Relaxed structures: V3Bi on amorphous HfO2

The learned potential PET-MAD made the oxide and the electrode by melting and quenching. DFT then relaxed the atoms toward forces of 0.1 eV/Å.

A periodic stack of oxide and electrode (Bi16Hf42O84V47), relaxed in r2SCAN:
189
Lattice="10.5 0 0 0 10.5 0 0 0 27.0356" pbc="T T T"
O 9.443 10.347 0.053
Hf 2.638 1.673 0.153
O 1.458 5.72 0.317
O 8.373 3.168 0.436
Hf 5.25 10.113 0.543
Hf 6.398 2.634 0.615
Hf 5.733 6.746 0.724
O 1.327 8.267 0.788
O 4.145 8.374 0.836
O 6.816 8.61 0.996
O 3.898 5.949 1.111
O 4.551 1.604 1.304
O 9.695 5.162 1.31
O 1.984 0.338 1.516
Hf 10.221 3.226 1.502
O 9.473 7.893 1.604
Hf 0.001 9.716 1.626
O 7.267 5.999 1.918
Hf 0.513 6.611 1.942
O 1.777 2.935 1.987
Hf 3.534 4.182 2.064
O 10.124 1.345 2.229
O 5.493 3.832 2.198
O 7.03 1.951 2.556
O 5.305 10.057 2.581
O 8.544 9.919 2.74
Hf 7.73 8.053 2.922
O 2.179 7.351 3.095
Hf 3.828 8.626 3.053
O 5.447 7.474 3.233
Hf 1.805 1.237 3.382
Hf 5.273 1.406 3.51
O 8.922 3.451 3.531
Hf 7.05 4.353 3.461
O 0.747 5.23 3.521
O 0.766 9.854 3.565
Hf 8.626 1.165 3.694
O 3.493 2.497 3.795
O 3.507 5.035 3.799
O 3.444 0.02 4.096
O 9.356 7.507 4.118
O 0.475 2.068 4.6
O 5.814 3.36 4.707
O 7.128 5.905 4.699
O 6.687 0.742 4.827
Hf 2.386 6.348 4.936
O 7.178 8.496 4.888
Hf 0.173 4.002 4.961
O 3.648 8.09 5.069
O 9.127 0.111 5.322
Hf 0.121 9.081 5.325
Hf 3.955 3.692 5.516
Hf 5.581 7.217 5.524
O 1.979 4.371 5.788
O 0.756 7.19 5.752
Hf 8.699 6.691 5.906
O 4.334 5.702 5.968
O 9.399 4.884 6.128
Hf 3.515 10.128 6.176
O 1.589 9.972 6.273
Hf 7.394 9.959 6.287
O 3.947 1.658 6.395
O 5.371 9.126 6.584
O 9.128 8.589 6.764
O 6.979 6.963 7.093
Bi 7.157 2.608 7.852
Bi 10.062 1.156 8.155
V 4.542 1.364 8.301
Bi 2.712 7.589 8.482
V 5.109 9.455 8.514
V 9.174 8.876 8.691
Bi 4.429 4.37 8.815
V 7.288 7.518 8.919
Bi 1.007 4.503 9.166
V 2.494 0.02 9.335
V 7.25 0.02 9.354
V 9.448 6.597 9.758
V 7.111 4.753 9.905
V 5.251 6.728 10.037
V 8.503 2.379 10.341
V 5.874 2.454 10.453
V 0.916 8.612 10.504
V 0.743 2.09 10.568
V 4.784 0.429 10.662
V 9.887 0.212 10.752
V 3.156 2.693 10.783
V 3.651 8.645 10.824
V 9.316 4.281 10.961
V 6.176 8.798 10.96
V 2.814 5.973 11.192
V 8.763 8.696 11.23
V 7.549 6.288 11.643
V 2.43 0.127 11.699
V 5.133 4.572 11.698
V 10.473 6.68 11.846
V 7.213 0.679 11.853
V 1.064 4.202 12.063
V 7.253 3.348 12.494
V 4.667 7.015 12.51
V 9.59 2.265 12.817
V 4.526 1.815 12.906
V 2.159 8.119 12.861
V 0.335 9.773 12.854
V 1.716 2.021 12.97
V 4.621 9.703 12.953
V 3.194 4.188 13.284
V 9.361 4.926 13.408
Bi 7.011 8.688 13.621
V 9.434 7.391 13.686
V 8.995 0.023 13.908
V 1.47 6.039 13.934
V 6.997 1.506 14.201
Bi 6.622 5.525 14.208
V 2.551 10.403 14.232
V 0.814 3.73 14.635
V 5.268 3.237 14.701
V 0.395 1.092 15.013
V 8.803 2.913 14.988
Bi 3.774 7.897 15.2
V 2.657 2.125 15.287
Bi 0.404 8.744 15.522
Bi 4.977 0.58 15.846
Bi 3.171 4.764 16.1
Bi 9.622 5.565 16.139
Bi 8.463 0.491 16.714
Bi 6.893 3.187 17.001
Bi 2.189 0.128 17.266
Bi 0.432 2.758 17.343
O 2.57 0.827 20.11
O 7.019 4.488 20.215
O 10.06 5.964 20.174
O 7.335 7.771 20.578
Hf 1.138 1.97 20.82
Hf 8.141 6.035 20.783
O 5.299 9.918 20.878
O 1.574 3.878 21.04
O 9.798 1.576 21.226
Hf 3.925 0.594 21.535
O 4.448 2.732 21.587
Hf 0.732 5.712 21.742
Hf 6.163 3.89 21.87
Hf 6.665 8.982 21.963
O 8.734 9.606 22.076
O 2.816 5.807 22.193
O 6.81 5.713 22.43
O 2.873 9.455 22.525
O 2.103 1.721 22.578
O 9.314 5.88 22.561
O 7.747 3.012 22.654
Hf 2.955 3.732 22.708
O 0.931 7.54 22.749
Hf 8.712 1.036 22.781
O 6.722 0.496 22.865
O 5.095 7.779 23.042
Hf 3.043 7.537 23.279
O 0.768 4.455 23.494
O 4.822 4.507 23.508
Hf 9.797 8.53 23.474
O 4.329 0.776 23.637
O 7.676 8.077 23.741
Hf 9.037 4.285 23.793
O 0.138 10.388 23.845
O 9.614 2.381 24.214
Hf 6.406 6.66 24.238
Hf 2.608 0 24.293
O 2.833 3.328 24.692
Hf 6.01 0.698 24.799
O 7.442 4.893 24.831
O 8.219 0.237 24.854
O 2.489 6.079 25.004
O 2.756 8.609 25.049
O 9.656 8.251 25.389
Hf 4.624 4.293 25.5
Hf 10.087 1.005 25.558
O 5.732 2.602 25.588
Hf 1.329 4.523 25.564
O 9.829 4.945 25.595
O 5.995 9.329 25.597
O 4.903 6.443 25.737
O 1.515 0.631 25.853
O 3.966 0.461 26.122
Hf 8.002 9.032 26.217
O 7.381 6.981 26.268
O 0.575 2.739 26.715
Hf 2.727 7.271 26.733
Hf 8.233 5.207 26.852
O 6.784 0.75 26.979
O 3.316 3.656 27.006
O 6.169 4.663 27.013

A periodic stack of oxide and electrode (Bi16Hf42O84V47), relaxed in r2SCAN:
189
Lattice="10.5 0 0 0 10.5 0 0 0 26.0044" pbc="T T T"
O 5.554 3.703 0.116
Hf 1.022 4 0.069
O 0.737 9.131 0.286
Hf 1.248 0.533 0.53
O 9.495 0.613 0.494
Hf 4.807 5.678 0.614
O 3.091 7.477 0.571
Hf 7.865 3.853 0.694
O 7.013 5.639 0.713
O 9.368 7.357 0.688
O 7.489 9.221 0.692
Hf 3.909 2.772 1.201
O 5.577 1.179 1.287
Hf 1.064 7.308 1.254
O 9.825 3.472 1.612
O 5.455 7.32 1.729
Hf 7.52 7.439 1.703
O 1.916 3.136 1.824
Hf 4.229 8.977 1.891
O 2.624 10.191 1.876
Hf 9.268 1.541 2.344
O 4.411 4.602 2.256
O 7.498 2.809 2.419
O 0.63 0.826 2.492
O 0.844 5.794 2.617
O 0.246 8.349 2.931
O 4.244 2.268 3.196
O 7.981 0.364 3.28
Hf 6.115 1.341 3.262
O 8.022 5.848 3.324
O 2.931 8.093 3.296
O 5.09 9.942 3.448
O 7.445 8.321 3.454
Hf 0.97 3.831 3.577
Hf 1.431 9.849 3.657
O 9.693 2.533 4.089
Hf 4.461 4.082 4.225
Hf 10.208 6.844 4.265
Hf 8.217 4.074 4.455
O 2.591 4.808 4.461
O 6.303 3.111 4.593
O 5.048 6.012 4.587
O 10.119 4.875 4.733
O 10.248 10.337 4.834
Hf 3.061 6.865 4.852
Hf 6.913 6.881 4.931
O 1.455 2.455 5.095
Hf 8.174 9.688 5.075
O 2.801 10.475 5.059
O 6.453 0.628 5.242
O 1.218 7.287 5.36
O 8.881 7.776 5.411
Hf 4.79 9.697 5.521
O 7.505 5.271 5.846
O 6.502 8.629 5.887
Hf 10.07 1.548 5.989
O 4.223 3.023 6.034
O 3.894 8.057 6.105
O 8.274 2.753 6.193
Hf 2.759 1.572 6.346
Hf 6.045 2.161 6.53
O 8.608 0.247 6.843
O 4.603 0.649 6.902
O 1.058 1.019 7.275
V 8.587 3.196 7.985
Bi 0.474 4.774 8.055
Bi 4.526 5.015 8.579
V 8.532 1.043 8.695
V 0.482 1.992 8.871
Bi 7.753 5.587 9.152
Bi 3.321 2.273 9.328
Bi 2.664 7.486 9.282
Bi 10.121 9.055 9.304
V 6.728 2.938 9.465
Bi 5.932 10.443 9.98
V 9.732 3.464 10.354
V 2.077 4.716 10.359
V 10.319 6.38 10.579
V 10.208 0.852 10.982
V 4.728 6.156 11.241
V 8.201 9.748 11.232
V 1.974 9.999 11.193
V 8.075 7.251 11.293
V 7.819 1.839 11.425
V 3.909 8.712 11.386
V 3.926 1.071 11.72
V 1.731 2.53 11.658
V 8.292 4.685 11.94
V 1.958 6.872 11.991
Bi 5.64 3.594 12.139
V 6.026 8.3 12.223
V 10.381 8.888 12.172
V 0.515 4.754 12.345
V 3.091 4.589 12.68
V 9.847 2.619 12.928
V 6.437 0.163 13.102
V 1.374 0.636 13.184
V 9.78 6.776 13.16
V 9.052 0.46 13.369
V 4.031 6.986 13.44
V 6.987 6.147 13.528
V 8.137 8.627 13.601
V 4.053 9.829 13.55
V 1.905 8.647 13.689
V 3.667 2.1 13.902
V 7.376 2.566 14.054
V 9.33 4.743 14.316
V 1.333 3.287 14.395
V 1.333 6.159 14.503
V 6.078 8.376 14.801
V 10.346 9.061 14.986
V 2.721 0.265 15.361
V 0.295 1.016 15.379
Bi 3.88 4.787 15.374
V 9.025 2.418 15.455
V 8.903 7.2 15.644
V 8.184 10.154 15.562
Bi 5.591 0.839 15.774
Bi 3.466 8.059 16.054
Bi 7.133 4.866 16.163
Bi 0.098 4.741 16.75
Bi 2.401 2.364 16.945
V 0.967 7.408 17.17
V 1.325 9.916 17.303
Bi 6.925 8.271 17.455
V 9.682 8.814 17.606
Bi 9.331 1.074 17.888
O 1.394 6.778 19.007
O 1.904 10.404 19.049
O 3.848 4.91 19.118
Hf 1.994 4.824 19.433
O 9.475 8.181 19.505
O 4.342 1.673 19.627
Hf 1.052 8.674 19.886
O 1.572 2.875 20.101
O 4.969 7.484 20.202
Hf 5.362 5.499 20.262
O 6.406 3.609 20.408
Hf 2.683 1.154 20.46
O 8.019 1.245 20.532
Hf 8.421 9.793 20.565
O 6.263 9.979 20.658
Hf 6.01 1.562 20.814
O 9.814 4.581 20.784
O 7.313 5.865 21.002
Hf 9.346 6.639 20.993
O 2.592 9.316 21.228
Hf 4.66 9.017 21.334
O 10.392 9.904 21.289
O 2.133 4.992 21.458
O 0.556 7.455 21.559
Hf 7.946 3.93 21.775
O 8.037 8.146 21.807
O 4.273 0.707 21.947
Hf 0.76 3.463 22.004
O 4.744 5.596 22.087
O 1.843 1.728 22.372
O 6.796 2.312 22.564
O 9.476 2.768 22.765
O 9.004 5.814 22.841
Hf 0.993 9.012 22.935
Hf 6.797 6.816 22.964
O 5.268 8.323 23.094
Hf 3.094 5.294 23.321
O 6.887 4.729 23.429
O 3.977 3.312 23.537
O 2.432 7.236 23.514
Hf 3.306 1.287 23.753
O 1.336 4.278 23.784
O 2.689 9.814 24.012
Hf 5.865 3.13 24.14
O 10.255 7.958 24.101
O 0.002 10.468 24.103
O 5.239 1.155 24.392
Hf 9.32 1.605 24.418
O 7.978 10.456 24.395
O 4.685 6.262 24.645
O 7.721 7.367 24.618
Hf 3.8 8.155 24.659
Hf 9.432 6.215 24.753
O 0.562 2.182 25.339
O 9.295 4.277 25.315
O 7.536 2.271 25.404
Hf 9.242 9.188 25.446
Hf 6.406 0.207 25.715
O 2.98 1.508 25.826
O 0.759 5.99 25.782
O 4.855 9.386 25.94
O 3.071 4.463 25.986

A periodic stack of oxide and electrode (Bi16Hf42O84V47), relaxed in r2SCAN:
189
Lattice="10.5 0 0 0 10.5 0 0 0 25.9275" pbc="T T T"
Hf 5.765 1.527 0.044
Hf 3.385 3.888 0.01
Hf 3.16 9.007 0.08
Hf 8.328 9.195 0.242
Hf 5.57 6.518 0.367
O 9.859 7.835 0.479
O 1.671 4.95 0.628
O 1.867 0.067 0.689
O 4.459 0.135 1.048
O 7.102 0.426 1.146
O 4.988 3.077 1.151
O 1.834 7.681 1.203
O 6.777 8.227 1.157
O 9.688 4.797 1.334
O 7.145 5.418 1.273
O 10.441 2.034 1.548
O 4.169 5.504 1.524
O 4.279 8.045 1.552
O 2.648 2.721 1.837
O 9.398 9.823 1.941
Hf 0.869 3.825 2.16
Hf 8.625 1.204 2.425
Hf 0.141 8.226 2.385
Hf 5.656 9.511 2.4
Hf 2.649 0.724 2.598
O 7.828 3.028 2.71
Hf 4.281 3.828 2.961
Hf 8.388 4.957 2.988
Hf 3.409 6.849 3.036
O 1.296 9.817 3.195
O 9.089 6.977 3.27
O 2.399 4.699 3.449
O 1.28 6.943 3.55
O 4.096 10.344 3.586
O 7.201 10.377 3.553
O 10.139 3.996 3.723
O 5.063 8.118 3.869
O 4.912 5.457 3.971
O 4.998 2.496 4.147
O 9.445 1.192 4.27
O 1.97 1.659 4.312
O 8.288 5.059 5.09
O 9.7 9.208 5.104
Hf 0.816 10.454 5.107
Hf 1.515 5.707 5.213
O 3.15 6.982 5.153
Hf 8.854 7.22 5.325
Hf 7.859 10.384 5.381
Hf 9.495 2.935 5.482
Hf 4.321 9.169 5.476
O 5.793 0.044 5.886
O 2.444 9.717 5.894
Hf 5.634 2.179 5.972
O 0.623 4.024 6.019
Hf 4.71 5.792 6.01
O 7.742 1.854 6.064
O 3.047 4.555 6.129
O 7.51 8.517 6.082
Hf 2.182 2.649 6.229
O 0.074 6.721 6.231
O 5.942 4.163 6.307
O 0.353 1.537 6.35
O 5.048 7.715 6.743
O 3.9 1.904 6.777
V 7.389 5.298 6.98
V 6.807 7.251 7.406
V 9.757 6.465 8.023
Bi 9.273 3.867 8.671
Bi 1.743 7.452 9.092
Bi 2.038 2.551 9.238
Bi 4.408 5.423 9.361
Bi 8.386 8.299 9.536
Bi 6.145 2.859 9.624
V 7.356 5.743 9.814
Bi 9.553 0.747 10.372
V 9.95 5.938 10.509
Bi 3.962 0.25 10.884
V 0.274 3.631 11.085
V 1.827 5.439 11.238
V 0.322 8.593 11.199
V 3.523 3.474 11.376
V 8.111 4.079 11.46
V 1.38 1.334 11.711
V 2.978 7.859 11.697
V 5.896 4.801 11.844
Bi 5.794 7.606 11.978
V 8.618 7.113 12.245
V 5.636 2.319 12.322
V 9.688 2.193 12.873
V 3.418 5.823 12.926
V 0.845 7.179 12.982
V 2.128 9.671 12.954
Bi 7.326 0.454 13.06
V 9.944 9.699 13.075
V 9.803 4.916 13.219
V 3.395 1.601 13.349
V 1.706 3.639 13.315
V 4.722 9.771 13.612
V 4.684 3.862 13.86
V 7.287 5.681 13.907
V 7.634 3.238 14.039
V 1.094 1.036 14.129
V 7.311 8.423 14.199
V 3.052 7.852 14.424
V 5.158 6.636 14.701
V 9.394 7.252 14.675
V 9.263 0.641 14.931
V 1.026 5.742 15.022
V 10.341 3.037 15.129
V 0.892 8.811 15.244
V 5.199 2.169 15.312
V 3.218 10.495 15.326
V 2.658 2.801 15.529
V 3.665 5.004 15.737
V 8.938 4.944 15.83
V 6.166 4.588 15.944
Bi 5.293 9.008 16.362
V 7.266 6.852 16.457
Bi 8.7 9.219 16.711
Bi 7.819 2.454 16.791
Bi 1.013 0.881 16.858
Bi 2.435 7.265 17.075
V 9.916 6.861 17.19
Bi 0.884 4.34 17.473
V 5.044 6.13 17.94
V 7.611 5.14 18.073
V 5.067 4.026 18.349
O 0 7.428 19.037
Hf 0.72 9.366 19.01
O 3.557 3.489 19.62
O 2.54 9.074 19.679
O 4.378 0.778 19.758
O 9.344 3.005 19.766
O 8.311 5.636 19.798
O 6.395 8.73 19.819
O 0.995 0.928 19.926
O 6.421 3.482 19.874
O 4.549 7.029 19.902
O 9.494 9.801 20.002
O 7.618 0.967 20.274
Hf 3.353 5.37 20.345
Hf 6.596 6.759 20.362
Hf 2.708 1.822 20.466
Hf 4.355 9.211 20.47
Hf 9.645 1.3 20.671
Hf 5.831 1.744 20.81
O 1.45 5.449 20.797
Hf 10.362 6.639 20.829
Hf 8.142 3.928 21.041
Hf 7.751 9.519 21.118
O 8.56 7.592 21.432
O 2.814 0.264 21.82
O 0.722 8.124 21.82
O 5.805 10.342 21.803
O 4.285 2.36 22.026
O 6.834 5.395 22.009
O 1.713 2.722 22.145
O 4.195 5.092 22.069
O 9.521 5.191 22.177
O 9.373 2.6 22.269
O 6.381 7.867 22.326
O 3.848 8.492 22.299
O 8.732 0.161 22.486
O 6.857 2.798 22.529
Hf 2.005 9.154 22.866
Hf 0.422 3.923 23.141
Hf 5.429 4.275 23.281
Hf 7.979 6.71 23.276
Hf 3.027 1.553 23.472
Hf 5.537 9.199 23.59
Hf 8.25 1.614 23.801
O 1.216 0.357 23.864
O 1.385 5.383 23.97
O 3.743 10.254 24.306
O 6.503 0.417 24.386
O 7.662 8.345 24.429
O 4.51 2.624 24.568
O 6.846 5.496 24.563
O 1.879 8.104 24.621
O 9.798 3.029 24.694
O 9.39 5.938 24.699
O 1.96 2.659 24.933
O 4.457 5.206 24.927
O 4.817 7.992 25.055
O 9.218 0.418 25.264
O 7.295 2.791 25.374
Hf 0.816 6.538 25.505
Hf 0.546 1.238 25.585
Hf 8.341 4.526 25.749
